Relaxed structures from a DFT study of the etch step (*Si)(*SiH)2SiH + HF(g) → (*Si)(*SiH)2SiF + H2(g) (HF replacing H) on Si(110), with one H on each top Si atom

They can include metastable forms, forms that only their symmetry keeps from distorting, and reference structures, such as a clean host or a free molecule. Many lattices were held, and may come from another functional. Learned potentials proposed many of the starting structures, and made any amorphous part.

A slab (1 F, 25 H and 60 Si atoms), relaxed in r2SCAN+rVV10 with the first 24 atoms held:
86
Lattice="11.531 0 0 0 10.8715 0 0 0 25" pbc="T T F"
H 0 0.874 6
H 3.844 0.874 6
H 7.687 0.874 6
H 1.922 3.203 6
H 5.766 3.203 6
H 9.609 3.203 6
H 0 6.309 6
H 3.844 6.309 6
H 7.687 6.309 6
H 1.922 8.639 6
H 5.766 8.639 6
H 9.609 8.639 6
Si 0 0 7.214
Si 3.844 0 7.214
Si 7.687 0 7.214
Si 1.922 4.077 7.214
Si 5.766 4.077 7.214
Si 9.609 4.077 7.214
Si 0 5.436 7.214
Si 3.844 5.436 7.214
Si 7.687 5.436 7.214
Si 1.922 9.513 7.214
Si 5.766 9.513 7.214
Si 9.609 9.513 7.214
Si 0 1.359 9.127
Si 3.843 1.359 9.126
Si 7.688 1.359 9.126
Si 1.922 2.718 9.127
Si 5.766 2.716 9.123
Si 9.61 2.718 9.127
Si 0 6.795 9.127
Si 3.844 6.796 9.126
Si 7.688 6.796 9.126
Si 1.921 8.153 9.127
Si 5.766 8.153 9.127
Si 9.61 8.153 9.127
Si 0.001 0 11.045
Si 1.921 4.077 11.045
Si 5.766 4.08 11.036
Si 9.61 4.078 11.044
Si 0 5.437 11.046
Si 3.843 5.436 11.044
Si 7.689 5.436 11.043
Si 1.921 9.511 11.045
Si 5.766 9.512 11.045
Si 9.611 9.511 11.045
Si 3.843 10.869 11.042
Si 7.689 10.869 11.042
Si 5.766 2.706 12.941
Si 0.001 1.358 12.964
Si 3.84 1.356 12.959
Si 7.692 1.356 12.959
Si 1.922 2.718 12.963
Si 9.611 2.718 12.962
Si 0 6.794 12.966
Si 3.844 6.795 12.963
Si 7.688 6.796 12.961
Si 1.922 8.154 12.966
Si 5.766 8.154 12.964
Si 9.61 8.154 12.965
Si 5.767 4.098 14.826
Si 1.922 4.083 14.874
Si 9.61 4.083 14.873
Si 0.001 5.426 14.875
Si 3.84 5.43 14.874
Si 7.693 5.431 14.873
Si 1.923 9.522 14.874
Si 5.766 9.522 14.874
Si 9.609 9.522 14.873
Si 0 10.863 14.873
Si 3.845 10.864 14.87
Si 7.688 10.863 14.87
H 5.772 3.184 16.026
H 0 0.865 16.085
H 3.846 0.87 16.08
H 7.686 0.869 16.08
H 1.926 3.21 16.086
H 9.606 3.21 16.085
H 0.001 6.298 16.088
H 3.86 6.294 16.09
H 7.672 6.295 16.09
H 9.607 8.65 16.086
H 1.926 8.65 16.087
H 5.766 8.65 16.087
H 5.755 4.051 17.505
F 5.748 4.656 18.211

A slab (1 F, 25 H and 60 Si atoms), relaxed in r2SCAN+rVV10 with the first 24 atoms held:
86
Lattice="11.531 0 0 0 10.8715 0 0 0 25" pbc="T T F"
H 0 0.874 6
H 3.844 0.874 6
H 7.687 0.874 6
H 1.922 3.203 6
H 5.766 3.203 6
H 9.609 3.203 6
H 0 6.309 6
H 3.844 6.309 6
H 7.687 6.309 6
H 1.922 8.639 6
H 5.766 8.639 6
H 9.609 8.639 6
Si 0 0 7.214
Si 3.844 0 7.214
Si 7.687 0 7.214
Si 1.922 4.077 7.214
Si 5.766 4.077 7.214
Si 9.609 4.077 7.214
Si 0 5.436 7.214
Si 3.844 5.436 7.214
Si 7.687 5.436 7.214
Si 1.922 9.513 7.214
Si 5.766 9.513 7.214
Si 9.609 9.513 7.214
Si 0 1.359 9.127
Si 3.843 1.359 9.127
Si 7.688 1.359 9.127
Si 1.921 2.717 9.127
Si 5.765 2.715 9.123
Si 9.609 2.717 9.127
Si 0 6.795 9.127
Si 3.843 6.797 9.125
Si 7.688 6.797 9.125
Si 1.92 8.154 9.127
Si 5.765 8.153 9.126
Si 9.61 8.154 9.127
Si -0.001 -0.001 11.046
Si 3.842 -0.001 11.045
Si 1.92 4.076 11.046
Si 5.764 4.083 11.035
Si 9.609 4.076 11.045
Si -0.001 5.435 11.044
Si 3.841 5.436 11.041
Si 7.688 5.436 11.041
Si 1.921 9.511 11.046
Si 5.765 9.513 11.043
Si 9.609 9.511 11.046
Si 7.688 10.87 11.044
Si 5.764 2.715 12.946
Si -0.001 1.358 12.965
Si 3.842 1.357 12.964
Si 7.687 1.358 12.961
Si 1.921 2.717 12.965
Si 9.608 2.718 12.963
Si -0.001 6.793 12.963
Si 3.846 6.795 12.959
Si 7.683 6.795 12.959
Si 1.921 8.151 12.964
Si 5.765 8.157 12.963
Si 9.609 8.152 12.965
Si 5.766 4.094 14.846
Si 1.92 4.082 14.875
Si 9.611 4.083 14.873
Si 0 5.425 14.872
Si 3.84 5.429 14.874
Si 7.692 5.43 14.873
Si 1.922 9.519 14.871
Si 5.764 9.525 14.873
Si 9.604 9.521 14.871
Si 3.84 10.864 14.876
Si 7.686 10.867 14.874
Si 11.529 10.858 14.872
H 3.833 0.868 16.085
H 7.696 0.873 16.081
H 11.53 0.859 16.085
F 5.767 3.126 16.148
H 1.919 3.212 16.089
H 9.612 3.212 16.087
H 0 6.299 16.085
H 3.849 6.305 16.085
H 7.681 6.306 16.085
H 1.921 8.646 16.084
H 5.767 8.642 16.079
H 9.602 8.65 16.086
H 5.78 10.653 17.967
H 5.793 0.004 18.678

A slab (1 F, 25 H and 60 Si atoms), relaxed in r2SCAN+rVV10 with the first 24 atoms held:
86
Lattice="11.531 0 0 0 10.8715 0 0 0 25" pbc="T T F"
H 0 0.874 6
H 3.844 0.874 6
H 7.687 0.874 6
H 1.922 3.203 6
H 5.766 3.203 6
H 9.609 3.203 6
H 0 6.309 6
H 3.844 6.309 6
H 7.687 6.309 6
H 1.922 8.639 6
H 5.766 8.639 6
H 9.609 8.639 6
Si 0 0 7.214
Si 3.844 0 7.214
Si 7.687 0 7.214
Si 1.922 4.077 7.214
Si 5.766 4.077 7.214
Si 9.609 4.077 7.214
Si 0 5.436 7.214
Si 3.844 5.436 7.214
Si 7.687 5.436 7.214
Si 1.922 9.513 7.214
Si 5.766 9.513 7.214
Si 9.609 9.513 7.214
Si -0.001 1.359 9.127
Si 3.843 1.359 9.126
Si 7.687 1.36 9.125
Si 1.921 2.717 9.127
Si 5.765 2.717 9.125
Si 9.609 2.717 9.126
Si 0 6.796 9.126
Si 3.843 6.796 9.126
Si 7.687 6.795 9.127
Si 1.921 8.153 9.126
Si 5.765 8.153 9.126
Si 9.609 8.153 9.127
Si 1.921 4.077 11.043
Si 5.765 4.078 11.04
Si 9.609 4.078 11.041
Si 0 5.436 11.043
Si 3.843 5.436 11.042
Si 7.687 5.436 11.045
Si 1.921 9.513 11.043
Si 5.765 9.511 11.045
Si 9.608 9.511 11.046
Si -0.001 10.87 11.044
Si 3.843 10.87 11.043
Si 7.687 10.87 11.042
Si 0 1.36 12.96
Si 3.842 1.36 12.959
Si 7.686 1.37 12.952
Si 1.921 2.718 12.962
Si 5.761 2.722 12.958
Si 9.612 2.723 12.959
Si 0.002 6.795 12.961
Si 3.842 6.794 12.961
Si 7.687 6.784 12.972
Si 5.767 8.148 12.961
Si 9.607 8.148 12.963
Si 1.921 8.155 12.961
Si 7.687 10.849 14.842
Si 1.921 4.085 14.871
Si 5.759 4.082 14.871
Si 9.616 4.083 14.871
Si 0.002 5.429 14.869
Si 3.842 5.427 14.869
Si 7.687 5.415 14.886
Si 1.921 9.521 14.87
Si 5.758 9.519 14.869
Si 9.617 9.519 14.87
Si 0.002 10.867 14.871
Si 3.841 10.866 14.87
H 7.687 0.843 16.07
H 3.846 0.865 16.084
H 11.529 0.866 16.085
H 1.921 3.212 16.083
H 5.735 3.196 16.072
H 9.64 3.198 16.073
H 0.001 6.302 16.082
H 3.843 6.301 16.081
H 7.686 6.292 16.094
H 1.922 8.65 16.084
H 5.773 8.654 16.087
H 9.601 8.656 16.089
H 7.686 2.104 17.256
F 7.684 2.743 17.929

A slab (1 F, 25 H and 60 Si atoms), relaxed in r2SCAN+rVV10 with the first 24 atoms held:
86
Lattice="11.531 0 0 0 10.8715 0 0 0 25" pbc="T T F"
H 0 0.874 6
H 3.844 0.874 6
H 7.687 0.874 6
H 1.922 3.203 6
H 5.766 3.203 6
H 9.609 3.203 6
H 0 6.309 6
H 3.844 6.309 6
H 7.687 6.309 6
H 1.922 8.639 6
H 5.766 8.639 6
H 9.609 8.639 6
Si 0 0 7.214
Si 3.844 0 7.214
Si 7.687 0 7.214
Si 1.922 4.077 7.214
Si 5.766 4.077 7.214
Si 9.609 4.077 7.214
Si 0 5.436 7.214
Si 3.844 5.436 7.214
Si 7.687 5.436 7.214
Si 1.922 9.513 7.214
Si 5.766 9.513 7.214
Si 9.609 9.513 7.214
Si 0 1.359 9.127
Si 3.844 1.359 9.126
Si 7.688 1.359 9.126
Si 1.922 2.717 9.127
Si 5.766 2.716 9.124
Si 9.61 2.718 9.127
Si 0.001 6.795 9.126
Si 3.844 6.796 9.126
Si 7.688 6.796 9.126
Si 1.922 8.153 9.127
Si 5.766 8.153 9.127
Si 9.61 8.153 9.127
Si 0 0 11.045
Si 1.922 4.077 11.045
Si 5.767 4.079 11.038
Si 9.61 4.077 11.043
Si 0.001 5.436 11.044
Si 3.844 5.435 11.043
Si 7.689 5.436 11.044
Si 1.921 9.513 11.044
Si 5.767 9.512 11.045
Si 9.61 9.511 11.046
Si 3.844 10.869 11.043
Si 7.689 10.87 11.043
Si 5.767 2.709 12.948
Si -0.001 1.359 12.963
Si 3.842 1.357 12.961
Si 7.693 1.357 12.962
Si 1.921 2.717 12.963
Si 9.611 2.722 12.963
Si 0 6.794 12.963
Si 3.844 6.798 12.959
Si 7.688 6.79 12.966
Si 1.92 8.154 12.962
Si 5.768 8.153 12.964
Si 9.608 8.152 12.965
Si 5.762 4.099 14.837
Si 1.919 4.084 14.871
Si 9.616 4.078 14.881
Si -0.001 5.428 14.873
Si 3.836 5.431 14.868
Si 7.698 5.425 14.882
Si 1.921 9.522 14.871
Si 5.767 9.521 14.873
Si 9.61 9.52 14.874
Si 0 10.864 14.873
Si 3.845 10.861 14.87
Si 7.689 10.863 14.872
H 5.721 3.193 16.04
H 0.001 0.864 16.086
H 3.845 0.865 16.082
H 7.688 0.868 16.084
H 1.926 3.214 16.086
H 9.624 3.197 16.085
H 0.004 6.302 16.085
H 3.854 6.297 16.086
H 7.675 6.3 16.091
H 1.923 8.648 16.083
H 5.766 8.65 16.086
H 9.609 8.648 16.087
H 6.857 3.422 17.295
F 7.49 3.63 17.945

A slab (1 F, 25 H and 60 Si atoms), relaxed in r2SCAN+rVV10 with the first 24 atoms held:
86
Lattice="11.531 0 0 0 10.8715 0 0 0 25" pbc="T T F"
H 0 0.874 6
H 3.844 0.874 6
H 7.687 0.874 6
H 1.922 3.203 6
H 5.766 3.203 6
H 9.609 3.203 6
H 0 6.309 6
H 3.844 6.309 6
H 7.687 6.309 6
H 1.922 8.639 6
H 5.766 8.639 6
H 9.609 8.639 6
Si 0 0 7.214
Si 3.844 0 7.214
Si 7.687 0 7.214
Si 1.922 4.077 7.214
Si 5.766 4.077 7.214
Si 9.609 4.077 7.214
Si 0 5.436 7.214
Si 3.844 5.436 7.214
Si 7.687 5.436 7.214
Si 1.922 9.513 7.214
Si 5.766 9.513 7.214
Si 9.609 9.513 7.214
Si 0 1.359 9.127
Si 3.843 1.36 9.126
Si 7.687 1.359 9.126
Si 1.921 2.717 9.126
Si 5.765 2.717 9.125
Si 9.609 2.717 9.127
Si 0 6.796 9.126
Si 3.844 6.795 9.128
Si 7.687 6.796 9.126
Si 1.922 8.153 9.127
Si 5.765 8.154 9.127
Si 9.609 8.154 9.127
Si 3.843 -0.001 11.043
Si 7.686 -0.001 11.043
Si 1.922 4.079 11.04
Si 5.765 4.079 11.039
Si 9.609 4.078 11.044
Si -0.001 5.437 11.043
Si 3.844 5.437 11.046
Si 7.687 5.436 11.043
Si 1.922 9.511 11.046
Si 5.764 9.512 11.045
Si 9.608 9.514 11.043
Si 0 10.87 11.044
Si -0.001 1.361 12.96
Si 3.843 1.369 12.955
Si 7.687 1.36 12.96
Si 1.918 2.723 12.958
Si 5.769 2.722 12.957
Si 9.609 2.719 12.962
Si 3.844 6.784 12.975
Si 7.687 6.796 12.961
Si 11.528 6.797 12.96
Si 1.924 8.149 12.964
Si 5.762 8.15 12.962
Si 9.608 8.156 12.961
Si 3.843 10.854 14.85
Si 1.912 4.085 14.869
Si 5.772 4.082 14.869
Si 9.609 4.086 14.871
Si 3.843 5.414 14.889
Si 7.689 5.429 14.869
Si 11.527 5.431 14.868
Si 1.916 9.521 14.87
Si 5.77 9.521 14.87
Si 9.609 9.522 14.87
Si 7.689 10.866 14.87
Si 11.529 10.866 14.87
H 3.843 0.849 16.078
H 0.001 0.865 16.085
H 7.685 0.865 16.084
H 1.88 3.195 16.067
H 5.805 3.192 16.067
H 9.61 3.215 16.084
H 3.844 6.291 16.097
H 7.687 6.301 16.083
H 11.529 6.303 16.081
H 1.928 8.656 16.089
H 5.758 8.656 16.087
H 9.608 8.65 16.084
H 3.847 2.32 17.244
F 3.836 2.976 17.899
